Relaxed surfaces of InCdAsS (Pmn21)

Miller indices refer to the conventional cell with roughly a = 4.2 Å, b = 8.5 Å, c = 6.0 Å. A slab's termination, or an adsorbate's site, needn't be the most stable one. Unless it was free, the lattice is the bulk crystal's, which may come from another functional.

A (010) slab (4 As, 4 Cd, 4 In and 4 S atoms), relaxed in r2SCAN:
16
Lattice="4.2502 0 0 0 5.9965 0 0 0 29.2232" pbc="T T F"
S 0 1.408 7.103
Cd 2.125 2.641 7.624
In 0 0.134 9.28
As 2.125 4.621 9.281
In 2.125 3.126 11.444
As 0 1.599 11.474
Cd 0 5.972 13.527
S 2.125 4.488 13.596
S 0 1.489 15.627
Cd 2.125 2.974 15.696
As 2.125 4.598 17.749
In 0 0.127 17.779
As 0 1.623 19.942
In 2.125 3.133 19.944
Cd 0 5.64 21.599
S 2.125 4.406 22.12

A (100) slab (6 As, 6 Cd, 6 In and 6 S atoms), relaxed in r2SCAN:
24
Lattice="5.9965 0 0 0 8.4552 0 0 0 25.0055" pbc="T T F"
As 4.699 7.392 6.824
S 4.372 3.201 7.194
In 3.377 0.985 7.661
Cd 3.269 5.428 7.714
In 5.946 7.415 9.157
Cd 5.856 3.198 9.252
As 1.443 1.112 9.363
S 1.352 5.288 9.372
S 4.344 3.195 11.407
As 4.492 7.339 11.367
In 2.982 1.025 11.501
Cd 2.838 5.305 11.522
Cd 5.837 3.15 13.484
In 5.981 7.431 13.505
As 1.493 1.116 13.638
S 1.345 5.26 13.598
S 4.351 3.168 15.633
As 4.442 7.343 15.642
In 2.948 1.04 15.849
Cd 2.858 5.257 15.754
Cd 0.271 3.027 17.291
In 0.378 7.47 17.345
S 1.374 5.255 17.812
As 1.7 1.063 18.181

A (122) slab (10 As, 10 Cd, 10 In and 10 S atoms), relaxed in r2SCAN with the first 8 atoms held:
40
Lattice="10.3657 0 0 3.4689 9.8072 0 0 0 22.9967" pbc="T T F"
Cd 6.093 1.569 11.431
S 6.929 4.021 11.431
Cd 6.1 8.926 11.429
S 3.509 1.556 11.455
In 2.528 6.417 11.529
As 10.277 6.435 11.497
In 9.481 3.949 11.557
As 3.484 8.846 11.567
As 3.371 1.675 6.969
As 3.304 9.001 6.987
S 6.954 4.139 7.139
S 10.404 6.553 7.165
Cd 5.843 1.963 7.66
Cd 9.346 4.342 7.723
In 5.812 9.238 7.673
In 2.426 6.709 7.777
Cd 6.139 5.252 9.245
S 6.952 0.357 9.318
In 2.59 2.657 9.285
S 6.982 7.714 9.305
Cd 9.569 7.73 9.298
In 9.505 0.216 9.362
As 10.34 2.693 9.428
As 3.523 5.112 9.468
S 6.966 7.598 13.471
As 6.846 0.236 13.574
Cd 2.587 2.8 13.588
S 3.506 5.207 13.551
In 9.454 0.297 13.699
As 10.337 2.757 13.743
Cd 6.114 5.132 13.679
In 9.517 7.541 13.784
Cd 5.877 9.196 15.071
In 5.881 1.913 15.256
Cd 12.633 6.657 15.257
In 9.156 4.341 15.448
S 3.455 1.56 15.668
S 3.499 8.858 15.674
As 6.647 4.197 16.11
As 10.204 6.612 16.136
